Relaxed structures from a DFT study of these cases:
- C on O's site with added F near the interface of amorphous SiO2 on amorphous InGaZnO4 (model 2)
- C on O's site near the interface of amorphous SiO2 on amorphous InGaZnO4 (model 2)

They can include metastable forms and reference structures, such as a clean host or a free molecule. Learned potentials proposed many of the starting structures, and made any amorphous part.

A periodic cell (CGa20In20O149Si35Zn20, charge +3, net moment 1 μB), relaxed in r2SCAN:
245
Lattice="11 0 0 0 11 0 0 0 26.7144" pbc="T T T"
O 1.321 6.947 0.003
Zn 9.032 1.117 0.192
O 7.035 1.384 0.211
O 3.58 9.036 0.153
Zn 10.794 3.416 0.495
O 7.273 3.882 0.555
O 6.76 6.839 0.685
O 6.844 9.403 0.883
Zn 5.926 0.065 0.959
O 9.764 10.534 0.977
Ga 2.591 10.486 1.081
Zn 2.777 7.566 1.207
O 9.867 7.802 1.248
Zn 2.481 2.499 1.626
Zn 0.036 6.303 1.616
O 4.008 6.205 1.677
O 4.263 0.012 1.806
O 9.676 2.405 1.842
O 1.481 9.132 1.779
O 1.109 4.068 1.87
O 9.213 5.314 2.003
O 1.676 0.826 2.135
In 8.567 9.156 2.2
Zn 10.637 0.652 2.376
In 5.817 6.582 2.52
In 7.981 3.436 2.582
O 1.428 6.717 2.939
O 3.509 3.23 3.039
In 2.869 5.188 3.117
O 6.718 2.012 3.427
O 7.527 7.63 3.378
Ga 1.572 8.482 3.542
Ga 4.588 10.208 3.467
O 8.97 10.736 3.519
In 0.095 3.438 3.565
O 6.903 5.073 3.601
Ga 8.701 6.062 3.69
O 3.497 8.716 3.719
O 6.388 10.168 3.765
Zn 4.906 2.35 4.006
Zn 2.022 0.819 4.21
O 0.237 1.533 4.267
Ga 7.438 0.613 4.431
O 9.323 4.089 4.36
O 4.542 6.179 4.358
O 3.926 0.585 4.512
O 9.958 6.944 4.654
O 0.97 9.944 4.66
O 1.582 4.52 4.987
Zn 6.938 8.612 5.039
Zn 10.171 10.987 5.036
Ga 5.87 5.123 5.264
Ga 3.832 7.625 5.343
O 1.847 7.578 5.503
O 4.665 3.62 5.615
O 8.767 1.23 5.679
In 0.274 6.024 5.889
O 5.089 8.946 5.92
Ga 2.844 3.565 6.052
O 8.26 9.591 6.134
O 6.249 1.032 6.206
O 6.697 6.744 6.175
O 2.396 1.755 6.269
In 9.1 3.189 6.322
O 7.156 4.226 6.333
Ga 1.495 9.2 6.296
In 4.471 0.035 6.514
O 3.952 6.65 6.983
O 9.652 5.169 7.082
Zn 6.126 2.796 7.215
O 10.794 0.027 7.322
Ga 7.869 5.774 7.261
O 2.856 9.921 7.261
Zn 7.834 0.549 7.356
O 10.911 2.991 7.425
Ga 1.021 1.601 7.474
Zn 5.516 7.682 7.499
C 0.174 9.831 7.593
O 2.717 4.079 7.826
Ga 8.425 8.923 7.75
O 8.039 2.383 8.125
O 1.034 6.205 8.118
Ga 2.96 5.877 8.278
O 8.675 7.27 8.254
O 4.504 0.689 8.603
Zn 10.93 4.512 8.646
O 10.822 9.301 8.7
Zn 3.371 2.53 8.877
O 5.385 3.211 8.944
O 8.052 10.262 8.915
O 7.137 5.462 8.999
O 5.444 8.742 9.023
O 1.713 1.362 9.136
In 3.618 9.82 9.243
Ga 0.703 7.59 9.38
O 2.481 7.934 9.66
Ga 8.594 2.752 9.824
O 4.081 5.861 9.771
Ga 5.628 4.796 9.865
Ga 8.689 6.222 9.888
O 9.979 1.547 10.079
O 9.459 4.454 10.137
Zn 9.487 10.723 10.232
In 5.379 1.513 10.41
O 10.331 7.141 10.411
Ga 0.706 2.001 10.545
In 6.771 8.955 10.589
O 3.692 2.682 10.827
O 1.026 3.841 10.78
O 7.362 2.182 11.108
O 3.337 10.569 11.123
Ga 3.603 7.128 11.2
O 7.827 7.161 11.214
O 5.943 10.737 11.364
O 8.586 9.751 11.634
Ga 2.721 3.926 11.677
O 5.916 4.802 11.677
In 1.399 10.122 11.777
O 5.235 7.951 11.894
Zn 10.601 4.687 11.959
O 0.853 1.165 12.145
O 2.982 5.685 12.244
In 9.581 7.964 12.404
O 2.626 8.26 12.389
Zn 6.924 3.449 12.65
In 7.4 0.379 12.671
In 6.627 6.414 12.832
O 10.72 6.301 12.927
In 4.211 9.712 12.897
Zn 1.369 7.093 13.321
O 2.52 3.446 13.435
O 0.223 9.046 13.422
O 6.083 1.978 13.514
O 8.04 4.797 13.515
O 10.286 3.512 13.604
O 8.961 0.774 13.827
O 2.348 10.52 13.829
In 0.877 2.149 13.95
O 8.065 7.612 13.88
O 5.615 10.603 14.153
In 3.377 5.098 14.32
O 5.203 6.259 14.419
Si 9.131 4.165 14.581
Si 1.069 9.887 14.572
Si 5.531 1.116 14.793
O 0.105 0.119 15.034
O 2.106 6.54 15.147
Si 9.458 0.043 15.156
O 4.045 1.562 15.23
O 8.864 9.563 15.303
O 8.257 3.081 15.409
Si 8.095 8.162 15.413
O 3.964 8.288 15.598
O 9.801 5.094 15.739
Si 5.229 7.273 15.729
O 1.567 2.557 15.777
O 6.53 8.187 15.84
O 1.394 8.966 15.842
O 6.523 1.264 16.066
Si 2.48 7.808 16.12
Si 3.091 2.454 16.18
O 3.826 4.012 16.182
O 9.108 0.838 16.498
Si 7.935 1.94 16.505
O 8.854 7.319 16.532
O 5.001 6.261 16.963
Si 9.374 5.9 17.092
Si 4.603 4.777 17.459
O 3.135 1.948 17.69
O 2.558 7.541 17.685
O 5.898 3.944 17.837
O 8.194 5.151 17.9
O 7.968 2.505 18.004
O 10.557 6.195 18.149
O 0.724 0.778 18.424
Si 7.374 3.906 18.513
O 3.61 4.835 18.698
Si 1.987 1.77 18.814
O 1.365 3.19 19.261
Si 2.566 7.921 19.264
O 9.86 9.766 19.256
O 2.973 9.458 19.519
Si 10.831 0.05 19.582
Si 10.832 6.544 19.72
O 1.114 7.515 19.818
O 2.867 1.094 19.995
O 7.341 3.911 20.114
O 3.638 7.037 20.069
Si 3.755 5.442 20.207
O 9.88 1.123 20.367
O 9.653 7.412 20.427
O 0.065 5.133 20.501
Si 9.264 8.975 20.588
Si 2.53 10.622 20.564
Si 1.206 3.987 20.659
O 0.932 10.53 20.667
O 5.191 5.186 20.825
O 7.67 9.032 20.938
O 2.586 4.742 21.064
Si 6.489 4.439 21.38
Si 9.354 0.565 21.804
O 0.932 2.852 21.783
O 9.783 9.952 21.84
O 7.733 0.511 21.921
O 3.166 10.521 22.019
O 7.364 5.487 22.213
Si 7.211 9.974 22.203
O 5.974 3.198 22.279
O 5.621 9.815 22.303
O 10.011 1.474 22.97
Si 4.404 10.576 23.02
Si 0.439 2.217 23.166
O 4.941 1.042 23.432
O 9.644 4.939 23.386
O 8.889 7.364 23.35
Si 8.292 5.854 23.468
Si 5.39 2.568 23.617
O 7.808 9.664 23.697
O 1.384 1.16 23.993
O 4.03 3.312 24.179
O 0.482 3.415 24.255
O 0.975 5.956 24.314
Si 8.894 8.644 24.333
O 3.884 9.864 24.375
Si 10.803 4.846 24.471
O 6.519 2.749 24.79
O 10.321 9.2 24.79
O 7.553 5.589 24.858
O 3.205 7.299 24.903
Si 2.088 6.26 25.441
O 5.607 8.269 25.434
Si 4.03 8.62 25.366
Si 1.23 1.19 25.607
Si 3.518 3.43 25.692
O 8.217 8.132 25.76
O 2.799 4.854 25.933
O 10.267 4.879 26.041
O 10.809 1.737 26.184
O 2.422 2.265 26.225
O 1.55 10.736 26.249
Si 6.4 2.827 26.397
Si 6.789 8.195 26.496
O 4.786 3.077 26.697
In 8.383 5.676 26.711
In 0.002 9.07 26.707

A periodic cell (CGa20In20O149Si35Zn20, charge +2), relaxed in r2SCAN:
245
Lattice="11 0 0 0 11 0 0 0 26.7144" pbc="T T T"
In 10.98 8.984 0.005
In 8.436 5.767 0.068
O 3.509 8.995 0.148
Zn 9.049 1.118 0.216
O 7.022 1.433 0.196
Zn 10.802 3.473 0.547
O 7.267 3.927 0.547
O 6.73 6.868 0.72
O 6.777 9.436 0.887
Zn 5.899 0.132 0.953
O 9.732 10.49 0.971
Ga 2.543 10.451 1.087
Zn 2.665 7.5 1.205
O 9.722 7.745 1.232
Zn 2.462 2.435 1.69
O 3.951 6.175 1.666
O 4.224 0.008 1.775
O 1.415 9.123 1.815
O 9.655 2.388 1.873
O 1.11 3.982 1.963
O 9.122 5.276 2.078
O 1.63 0.778 2.18
In 8.473 9.161 2.215
Zn 10.731 6.514 2.269
Zn 10.594 0.584 2.426
In 5.737 6.567 2.535
In 7.914 3.393 2.554
O 3.57 3.223 2.999
O 1.48 6.758 2.952
In 2.824 5.133 3.106
O 6.668 1.952 3.376
O 7.463 7.585 3.418
Ga 4.57 10.22 3.44
O 8.991 10.704 3.537
In 0.001 3.374 3.599
O 6.79 5.012 3.623
Ga 1.619 8.533 3.599
O 3.517 8.711 3.709
O 6.373 10.154 3.717
Ga 8.519 5.951 3.787
Zn 4.888 2.333 4.043
Zn 1.95 0.746 4.263
O 0.186 1.494 4.337
Ga 7.423 0.584 4.401
O 9.222 4.044 4.395
O 4.465 6.164 4.377
O 10.046 6.786 4.395
O 3.876 0.578 4.485
O 0.961 9.911 4.737
O 1.541 4.48 4.996
Zn 6.874 8.617 5.058
Zn 10.103 10.967 5.171
Ga 5.778 5.104 5.309
Ga 3.797 7.625 5.378
O 1.832 7.575 5.529
O 4.6 3.597 5.645
O 8.664 1.26 5.651
In 0.294 6.035 5.859
O 5.039 8.963 5.924
Ga 2.775 3.517 6.088
O 6.66 6.713 6.13
O 8.15 9.616 6.097
O 6.156 1.022 6.206
O 2.379 1.708 6.34
In 9.062 3.171 6.369
O 7.112 4.223 6.375
Ga 1.34 9.154 6.444
In 4.355 0.06 6.501
O 9.648 5.241 7.047
O 3.986 6.659 7.021
Zn 6.12 2.747 7.235
O 10.74 10.982 7.221
Zn 7.746 0.416 7.295
Ga 7.815 5.792 7.277
O 2.79 9.901 7.269
O 10.898 2.955 7.439
Ga 0.925 1.445 7.491
Zn 5.576 7.748 7.476
Ga 8.972 8.953 7.573
C 10.857 9.604 7.67
O 2.667 4.08 7.851
O 8.021 2.308 8.124
O 1.061 6.262 8.135
Ga 2.973 5.866 8.278
O 8.427 7.35 8.265
O 4.482 0.665 8.615
Zn 10.968 4.538 8.58
O 8.126 10.16 8.828
Zn 3.342 2.509 8.874
O 5.36 3.175 8.957
O 7.178 5.351 9.035
O 5.392 8.693 9.065
O 0.229 9.569 9.085
O 1.694 1.378 9.159
In 3.6 9.79 9.203
Ga 0.746 7.709 9.359
Ga 8.602 2.77 9.785
O 4.068 5.799 9.795
Ga 8.718 6.253 9.827
O 2.527 7.95 9.764
Ga 5.633 4.755 9.873
Zn 9.637 10.672 9.974
O 9.962 1.562 10.138
O 9.507 4.47 10.103
O 10.359 7.161 10.349
In 5.354 1.462 10.416
In 6.958 9.007 10.36
Ga 0.687 2.045 10.528
O 3.691 2.667 10.844
O 1.047 3.857 10.826
O 7.366 2.215 11.087
O 3.489 10.608 11.111
Ga 3.668 7.142 11.177
O 7.876 7.197 11.178
O 6.074 10.697 11.348
O 8.76 9.809 11.529
Ga 2.755 3.963 11.654
O 5.897 4.808 11.7
Zn 10.608 4.751 11.921
O 5.3 7.92 11.858
In 1.668 10.234 11.929
O 0.868 1.142 12.112
O 2.974 5.734 12.255
In 9.625 8.009 12.34
O 2.725 8.327 12.424
In 7.613 0.455 12.5
Zn 6.913 3.459 12.652
In 6.676 6.448 12.78
In 4.446 9.667 12.836
O 10.777 6.37 12.898
Zn 1.479 7.056 13.255
O 0.295 9.2 13.273
O 2.575 3.45 13.412
O 6.173 1.913 13.475
O 8.071 4.799 13.501
O 10.332 3.542 13.586
O 9.029 0.797 13.844
O 8.121 7.634 13.845
In 0.916 2.173 13.919
O 2.43 10.575 13.919
O 5.67 10.553 14.203
In 3.462 5.077 14.303
O 5.26 6.257 14.402
Si 9.163 4.171 14.566
Si 1.109 9.911 14.56
Si 5.609 1.08 14.766
O 0.146 0.114 15.079
O 2.161 6.49 15.121
Si 9.499 0.047 15.169
O 4.13 1.577 15.203
O 8.919 9.561 15.298
O 8.304 3.083 15.404
Si 8.131 8.167 15.382
O 3.989 8.266 15.599
O 1.629 2.539 15.743
O 9.825 5.099 15.732
Si 5.267 7.266 15.715
O 6.564 8.187 15.81
O 1.371 8.877 15.752
O 6.571 1.268 16.06
Si 2.5 7.77 16.084
Si 3.153 2.434 16.153
O 3.882 3.997 16.172
O 9.141 0.839 16.512
Si 7.974 1.948 16.506
O 8.867 7.316 16.515
O 5.05 6.25 16.951
Si 9.387 5.902 17.083
Si 4.633 4.772 17.454
O 3.159 1.93 17.668
O 2.548 7.548 17.659
O 5.914 3.942 17.883
O 8.208 5.155 17.898
O 7.997 2.518 18.006
O 10.564 6.198 18.146
O 0.743 0.766 18.407
Si 7.4 3.912 18.535
O 3.604 4.845 18.663
Si 2.009 1.759 18.793
O 1.385 3.176 19.25
Si 2.569 7.921 19.241
O 9.868 9.759 19.248
O 2.985 9.454 19.505
Si 10.844 0.044 19.567
Si 10.842 6.542 19.719
O 1.121 7.519 19.806
O 2.886 1.083 19.977
O 3.642 7.035 20.041
O 7.382 3.923 20.14
Si 3.765 5.44 20.176
O 9.898 1.122 20.346
O 9.663 7.41 20.428
O 0.09 5.127 20.488
Si 9.269 8.976 20.588
O 0.945 10.522 20.649
Si 2.543 10.616 20.556
Si 1.227 3.974 20.651
O 5.218 5.193 20.756
O 7.673 9.039 20.935
O 2.612 4.73 21.043
Si 6.481 4.441 21.387
Si 9.366 0.571 21.785
O 0.957 2.843 21.778
O 9.793 9.959 21.827
O 7.744 0.524 21.886
O 3.165 10.519 22.016
Si 7.21 9.995 22.193
O 5.907 3.206 22.258
O 7.304 5.481 22.276
O 5.619 9.853 22.294
O 10.021 1.481 22.947
Si 4.395 10.594 23.031
Si 0.446 2.225 23.169
O 4.909 1.068 23.436
O 9.602 4.947 23.394
O 8.831 7.378 23.361
Si 8.256 5.863 23.517
Si 5.342 2.6 23.622
O 7.805 9.7 23.685
O 1.376 1.176 24.018
O 3.985 3.342 24.187
O 0.462 3.432 24.236
O 0.932 5.967 24.266
Si 8.857 8.659 24.348
O 3.882 9.885 24.386
Si 10.77 4.853 24.476
O 6.489 2.796 24.771
O 3.197 7.309 24.806
O 10.292 9.185 24.804
O 7.564 5.621 24.931
Si 2.044 6.324 25.381
O 5.564 8.265 25.443
Si 3.987 8.617 25.362
Si 1.217 1.217 25.638
Si 3.48 3.486 25.709
O 8.16 8.179 25.77
O 2.741 4.909 25.915
O 10.248 4.872 26.04
O 10.8 1.782 26.207
O 2.406 2.301 26.248
O 1.524 10.758 26.265
Si 6.388 2.884 26.384
Si 6.735 8.211 26.516
O 1.285 7.093 26.596
O 4.775 3.146 26.683

A periodic cell (CGa20In20O149Si35Zn20, charge +1, net moment 1 μB), relaxed in r2SCAN:
245
Lattice="11 0 0 0 11 0 0 0 26.7144" pbc="T T T"
In 8.46 5.78 0.066
O 3.547 9.026 0.145
Zn 9.08 1.14 0.234
O 7.038 1.445 0.189
O 7.29 3.938 0.528
Zn 10.822 3.489 0.551
O 6.743 6.879 0.691
Zn 5.917 0.141 0.932
O 6.795 9.45 0.864
O 9.782 10.506 0.966
Ga 2.572 10.483 1.102
Zn 2.69 7.519 1.192
O 9.742 7.757 1.197
O 3.979 6.196 1.63
Zn 2.496 2.44 1.718
O 4.258 0.06 1.777
O 9.652 2.398 1.83
O 1.45 9.145 1.812
O 1.13 3.971 1.965
O 9.143 5.28 2.059
O 1.673 0.792 2.197
In 8.493 9.181 2.181
Zn 10.746 6.537 2.261
Zn 10.622 0.615 2.442
In 7.927 3.393 2.549
In 5.755 6.589 2.518
O 3.665 3.275 2.93
O 1.519 6.775 2.889
In 2.851 5.151 3.084
O 7.495 7.601 3.374
Ga 4.609 10.294 3.448
O 6.686 2.003 3.456
O 8.933 10.766 3.47
In 0.022 3.379 3.614
O 6.802 5.021 3.587
Ga 1.688 8.552 3.588
O 3.594 8.769 3.685
Ga 8.522 5.946 3.767
O 6.399 10.191 3.761
Zn 4.874 2.366 4.078
O 0.138 1.469 4.29
O 4.494 6.176 4.336
O 10.073 6.787 4.305
Zn 1.93 0.793 4.375
O 9.214 4.007 4.379
O 3.881 0.611 4.545
Ga 7.434 0.635 4.478
O 0.921 9.943 4.723
O 1.543 4.494 4.948
Zn 7 8.632 5.046
Zn 10.029 10.705 5.094
Ga 5.778 5.088 5.284
O 1.928 7.653 5.374
Ga 3.889 7.661 5.35
O 4.545 3.619 5.67
O 8.802 1.14 5.767
In 0.329 6.098 5.771
O 5.183 8.95 5.934
O 6.718 6.675 6.035
O 8.492 9.455 6.005
O 6.28 0.986 6.182
Ga 2.723 3.593 6.159
O 2.242 1.79 6.345
O 7.101 4.162 6.322
In 9.082 3.139 6.396
Ga 1.387 9.13 6.404
In 4.495 10.976 6.508
O 9.623 5.228 6.94
O 4.061 6.676 6.964
Zn 6.114 2.732 7.239
Ga 7.828 5.757 7.223
O 2.841 9.881 7.197
Zn 7.825 0.44 7.42
Zn 5.696 7.674 7.47
Ga 0.907 1.484 7.613
O 10.834 2.978 7.605
O 1.077 6.528 7.703
Ga 9.017 8.861 7.659
C 10.951 9.453 7.666
O 2.515 4.311 7.867
O 10.888 10.806 7.9
O 7.971 2.301 8.168
Ga 2.906 6.18 8.272
O 8.281 7.323 8.276
Zn 0.027 4.792 8.471
O 4.682 0.413 8.562
O 8.149 10.097 8.831
O 5.206 3.146 8.882
O 7.119 5.265 8.937
Zn 3.18 2.904 9.029
O 5.371 8.516 9.097
O 1.754 1.532 9.232
Ga 0.524 7.809 9.241
In 3.609 9.66 9.157
O 2.441 7.771 9.527
O 10.509 6.312 9.703
Ga 5.584 4.714 9.832
O 4.067 5.804 9.758
Ga 8.638 6.035 9.834
Ga 8.513 2.64 9.887
Zn 9.595 10.573 10.136
O 9.911 1.465 10.193
In 5.194 1.379 10.341
In 6.877 8.95 10.414
O 9.105 4.278 10.502
Ga 0.612 2.013 10.604
O 10.965 9.126 10.58
O 3.736 2.779 10.915
O 0.982 3.803 10.938
O 3.291 10.574 10.981
O 7.183 2.061 11.085
O 8.017 7.18 11.144
Ga 3.707 7.066 11.162
O 5.862 10.639 11.352
O 5.958 4.838 11.632
O 8.475 9.817 11.644
Ga 2.658 3.934 11.765
In 1.46 10.072 11.788
Zn 10.455 4.721 11.895
O 5.332 7.886 11.874
O 0.849 1.083 12.161
O 2.996 5.699 12.283
In 9.638 8.149 12.322
O 2.72 8.274 12.27
In 7.367 0.397 12.604
Zn 6.898 3.439 12.568
O 10.778 6.452 12.598
In 4.324 9.716 12.742
In 6.746 6.435 12.762
Zn 1.433 7.092 13.199
O 0.327 9.05 13.447
O 2.549 3.456 13.527
O 6.121 2.006 13.57
O 10.301 3.535 13.63
O 8.015 4.76 13.55
O 8.926 0.744 13.838
O 2.451 10.503 13.813
In 0.877 2.158 13.937
O 8.186 7.598 13.857
O 5.632 10.602 14.13
In 3.451 5.138 14.319
O 5.283 6.262 14.391
Si 9.118 4.137 14.593
Si 1.159 9.919 14.571
Si 5.566 1.097 14.8
O 0.148 0.137 15
Si 9.496 0.031 15.137
O 2.136 6.594 15.087
O 4.085 1.547 15.264
O 8.977 9.526 15.326
Si 8.17 8.144 15.385
O 8.28 3.061 15.463
O 4.036 8.273 15.619
O 9.802 5.09 15.736
Si 5.305 7.265 15.7
O 1.579 2.502 15.79
O 6.597 8.194 15.793
O 1.486 9.033 15.872
O 6.551 1.208 16.093
Si 2.533 7.829 16.092
Si 3.112 2.454 16.167
O 3.85 4.019 16.177
O 9.151 0.809 16.5
Si 7.959 1.892 16.522
O 8.855 7.297 16.556
O 5.096 6.24 16.94
Si 9.378 5.875 17.095
Si 4.643 4.775 17.445
O 3.164 1.988 17.698
O 2.587 7.515 17.658
O 5.906 3.912 17.871
O 8.214 5.104 17.909
O 7.972 2.453 18.032
O 10.559 6.167 18.16
O 0.746 0.794 18.41
Si 7.39 3.865 18.529
O 3.632 4.872 18.671
Si 2.007 1.788 18.802
Si 2.578 7.928 19.227
O 9.865 9.782 19.243
O 1.38 3.204 19.264
O 2.989 9.467 19.477
Si 10.849 0.06 19.56
Si 10.849 6.552 19.717
O 1.12 7.542 19.779
O 2.877 1.098 19.986
O 7.368 3.9 20.136
O 3.636 7.057 20.066
Si 3.785 5.463 20.182
O 9.915 1.14 20.352
O 9.671 7.429 20.422
O 0.115 5.159 20.52
Si 2.546 10.619 20.538
Si 9.277 8.993 20.581
O 0.949 10.517 20.634
Si 1.245 3.998 20.667
O 5.241 5.236 20.767
O 7.682 9.059 20.931
O 2.641 4.737 21.051
Si 6.494 4.453 21.382
Si 9.384 0.586 21.789
O 0.975 2.858 21.785
O 9.804 9.972 21.824
O 7.761 0.544 21.888
O 3.174 10.501 21.995
Si 7.225 10.015 22.191
O 5.904 3.229 22.255
O 7.345 5.479 22.261
O 5.634 9.875 22.294
O 10.042 1.492 22.952
Si 4.398 10.609 23.017
Si 0.468 2.237 23.176
O 8.85 7.394 23.344
O 4.892 1.093 23.405
O 9.639 4.966 23.386
Si 8.287 5.873 23.506
Si 5.342 2.617 23.616
O 7.826 9.716 23.678
O 1.401 1.187 24.016
O 0.491 3.448 24.235
O 3.994 3.367 24.183
O 0.965 5.983 24.25
Si 8.881 8.672 24.336
O 3.891 9.91 24.377
Si 10.803 4.871 24.473
O 6.498 2.792 24.758
O 3.227 7.333 24.794
O 10.316 9.196 24.789
O 7.596 5.63 24.918
Si 2.072 6.349 25.369
O 5.588 8.294 25.415
Si 4.01 8.645 25.356
Si 1.245 1.235 25.64
Si 3.496 3.507 25.71
O 8.179 8.194 25.751
O 2.76 4.934 25.91
O 10.28 4.893 26.033
O 10.827 1.799 26.195
O 2.43 2.32 26.241
O 1.558 10.776 26.265
Si 6.407 2.896 26.373
Si 6.754 8.224 26.494
O 1.312 7.133 26.569
O 4.797 3.168 26.67
In 0.014 9.007 26.709

A periodic cell (CGa20In20O149Si35Zn20, charge -1, net moment 1 μB), relaxed in r2SCAN:
245
Lattice="11 0 0 0 11 0 0 0 26.7144" pbc="T T T"
In 0.029 9.028 0.033
O 7.036 1.486 0.116
O 3.547 9.053 0.126
Zn 9.058 1.174 0.24
In 8.477 5.879 0.154
O 7.303 3.992 0.489
Zn 10.739 3.54 0.613
O 6.692 6.956 0.656
O 6.806 9.547 0.86
Zn 5.955 0.263 1.041
O 9.776 10.538 0.964
Ga 2.569 10.514 1.098
Zn 2.661 7.555 1.222
O 9.736 7.768 1.196
O 3.944 6.223 1.639
O 4.248 0.084 1.766
O 9.57 2.417 1.801
Zn 2.347 2.514 1.752
O 1.478 9.162 1.805
O 1.034 4.04 2.02
O 9.084 5.338 2.142
O 1.628 0.816 2.16
In 8.508 9.23 2.196
Zn 10.647 6.586 2.424
Zn 10.583 0.706 2.459
In 5.725 6.645 2.503
In 7.909 3.474 2.553
O 3.597 3.327 2.875
O 1.483 6.822 2.909
In 2.832 5.219 3.142
O 6.636 1.951 3.269
O 7.462 7.685 3.287
Ga 4.589 10.277 3.424
O 6.691 4.984 3.484
O 8.981 10.793 3.522
Ga 1.728 8.562 3.644
O 3.642 8.728 3.645
O 6.383 10.213 3.731
In 10.992 3.602 3.767
Zn 4.848 2.358 3.933
Ga 8.373 6.04 4.027
O 0.155 1.631 4.245
Zn 1.899 0.787 4.3
Ga 7.401 0.661 4.396
O 9.106 4.095 4.449
O 4.494 6.216 4.36
O 10.059 6.786 4.378
O 3.86 0.61 4.476
O 0.971 9.968 4.625
O 1.558 4.595 5.008
Zn 6.953 8.658 5.024
Zn 10.062 0.095 5.173
Ga 5.783 5.067 5.213
Ga 3.863 7.661 5.424
O 4.579 3.592 5.496
O 1.976 7.717 5.465
O 8.611 1.397 5.628
O 7.156 6.555 5.56
Ga 2.787 3.558 6.036
In 0.315 6.406 5.994
O 5.137 8.962 5.971
O 8.202 9.72 6.087
O 6.137 0.998 6.245
O 2.319 1.775 6.267
In 4.312 0.053 6.496
In 9.004 3.269 6.46
O 6.974 4.235 6.468
Ga 1.06 9.43 6.476
O 10.974 0.011 6.907
O 4.335 6.591 6.984
O 9.566 5.351 7.065
Ga 7.764 5.868 7.236
O 2.709 9.879 7.212
Zn 7.807 0.387 7.283
Zn 6.108 2.687 7.28
Ga 0.851 1.512 7.423
O 10.857 3.058 7.517
Ga 8.891 8.824 7.543
Zn 5.693 7.917 7.583
C 10.785 8.37 7.554
O 2.943 4.021 7.811
O 1.34 6.103 7.887
O 7.594 7.571 8.042
O 8.031 2.225 8.168
Ga 3.163 5.845 8.179
Zn 0.05 4.709 8.489
O 4.377 0.647 8.594
Zn 3.295 2.43 8.846
O 8.193 10.067 8.858
O 5.435 3.082 9.039
O 7.27 5.221 9.008
O 1.621 1.331 9.1
Ga 0.558 7.636 9.208
O 5.188 8.752 9.194
In 3.385 9.778 9.178
O 4.193 5.804 9.749
O 10.456 6.148 9.738
O 2.419 7.833 9.703
Ga 8.545 2.474 9.899
Ga 5.687 4.692 9.871
O 9.948 1.313 10.138
Ga 8.688 5.744 10.061
Zn 9.605 10.425 10.152
In 5.269 1.372 10.406
In 6.865 8.905 10.357
Ga 0.646 1.891 10.541
O 10.939 9.011 10.642
O 3.631 2.612 10.82
O 9.05 4.051 10.773
O 0.969 3.692 10.911
Ga 3.657 7.117 11.086
O 8.037 7.091 11.142
O 3.234 10.572 11.077
O 7.262 1.934 11.152
O 5.849 10.607 11.378
Ga 2.686 3.88 11.646
O 6.014 4.756 11.689
O 8.437 9.719 11.677
In 1.425 9.966 11.825
O 5.342 7.843 11.856
Zn 10.546 4.587 11.989
O 0.805 0.999 12.144
O 2.989 5.66 12.181
In 9.654 8.067 12.295
O 2.756 8.238 12.41
In 7.376 0.299 12.637
Zn 7.079 3.384 12.561
O 10.791 6.362 12.635
In 4.328 9.697 12.738
In 6.739 6.41 12.76
Zn 1.436 7.041 13.206
O 2.604 3.412 13.437
O 0.305 8.996 13.501
O 6.172 2 13.591
O 8.073 4.718 13.632
O 10.361 3.448 13.71
O 8.892 0.671 13.918
In 0.975 2.064 13.892
O 8.201 7.547 13.864
O 2.41 10.519 13.875
O 5.629 10.59 14.148
In 3.478 5.105 14.213
O 5.286 6.237 14.389
Si 1.14 9.877 14.61
Si 9.181 4.079 14.652
Si 5.593 1.093 14.799
O 0.136 0.088 15.071
O 2.167 6.519 15.093
Si 9.491 10.966 15.202
O 4.112 1.55 15.262
Si 8.168 8.088 15.387
O 9.011 9.447 15.396
O 8.35 3.019 15.554
O 4.032 8.244 15.624
O 1.62 2.518 15.746
Si 5.309 7.25 15.686
O 9.874 5.046 15.785
O 6.589 8.196 15.76
O 1.475 8.961 15.894
O 6.551 1.191 16.118
Si 3.146 2.474 16.146
Si 2.538 7.768 16.083
O 3.892 4.029 16.152
O 9.128 0.724 16.577
Si 7.966 1.838 16.574
O 8.775 7.202 16.576
O 5.15 6.24 16.946
Si 9.403 5.831 17.122
Si 4.68 4.773 17.427
O 3.176 2.027 17.685
O 2.604 7.468 17.657
O 5.94 3.914 17.879
O 8.297 5.018 17.972
O 7.945 2.381 18.095
O 10.578 6.209 18.171
O 0.76 0.824 18.39
Si 7.408 3.818 18.57
O 3.669 4.878 18.657
Si 2.021 1.818 18.785
Si 2.6 7.936 19.206
O 9.877 9.808 19.235
O 1.396 3.227 19.267
O 3.017 9.48 19.429
Si 10.869 0.082 19.541
Si 10.875 6.586 19.726
O 1.142 7.581 19.78
O 2.899 1.114 19.955
O 3.654 7.074 20.056
O 7.375 3.88 20.175
Si 3.823 5.481 20.163
O 9.952 1.173 20.334
O 9.699 7.463 20.434
O 0.155 5.192 20.523
Si 2.577 10.63 20.499
Si 9.3 9.028 20.587
O 0.98 10.523 20.594
Si 1.276 4.022 20.674
O 5.287 5.287 20.739
O 7.708 9.093 20.94
O 2.684 4.75 21.037
Si 6.496 4.47 21.405
O 7.782 0.584 21.848
Si 9.406 0.63 21.772
O 1.002 2.89 21.791
O 9.84 10.02 21.808
O 3.219 10.511 21.944
O 5.833 3.257 22.233
Si 7.255 10.059 22.2
O 7.342 5.472 22.311
O 5.666 9.905 22.309
O 10.047 1.547 22.929
Si 4.407 10.628 23.011
Si 0.474 2.285 23.189
O 8.803 7.456 23.336
O 4.89 1.115 23.396
O 9.656 5.045 23.397
Si 8.289 5.921 23.546
Si 5.311 2.65 23.617
O 7.887 9.803 23.675
O 1.393 1.231 24.024
O 3.958 3.379 24.183
O 0.477 3.499 24.231
O 0.99 6.013 24.247
O 3.85 9.924 24.337
Si 8.896 8.719 24.355
Si 10.807 4.927 24.502
O 6.49 2.865 24.718
O 3.271 7.346 24.779
O 10.35 9.188 24.796
O 7.636 5.698 24.97
Si 4.016 8.681 25.35
Si 2.097 6.388 25.369
O 5.61 8.405 25.381
Si 1.234 1.28 25.658
Si 3.491 3.536 25.726
O 8.175 8.28 25.759
O 2.773 4.971 25.91
O 10.28 4.947 26.05
O 10.816 1.848 26.195
O 2.415 2.366 26.246
Si 6.424 2.954 26.346
O 1.561 10.816 26.252
O 1.331 7.185 26.543
Si 6.745 8.321 26.5
O 4.811 3.203 26.646
